Relaxed crystal structures

In2SiSe (I-42d), relaxed in r2SCAN:
{"group": "I-42d", "cell": {"a": 6.107, "c": 12.417}, "sites": [["In", "8d", 0.223, 0.25, 0.125], ["Si", "4a", 0, 0, 0], ["Se", "4b", 0, 0, 0.5]]}

Ga2SiTe (I-42d), relaxed in r2SCAN:
{"group": "I-42d", "cell": {"a": 5.908, "c": 11.826}, "sites": [["Ga", "8d", 0.1997, 0.25, 0.125], ["Si", "4a", 0, 0, 0], ["Te", "4b", 0, 0, 0.5]]}

Ga2SnS (I-42d), relaxed in r2SCAN:
{"group": "I-42d", "cell": {"a": 5.825, "c": 11.787}, "sites": [["Ga", "8d", 0.2706, 0.25, 0.125], ["Sn", "4a", 0, 0, 0], ["S", "4b", 0, 0, 0.5]]}

Ga2SnTe (I-42d), relaxed in r2SCAN:
{"group": "I-42d", "cell": {"a": 6.194, "c": 12.491}, "sites": [["Ga", "8d", 0.2313, 0.25, 0.125], ["Sn", "4a", 0, 0, 0], ["Te", "4b", 0, 0, 0.5]]}
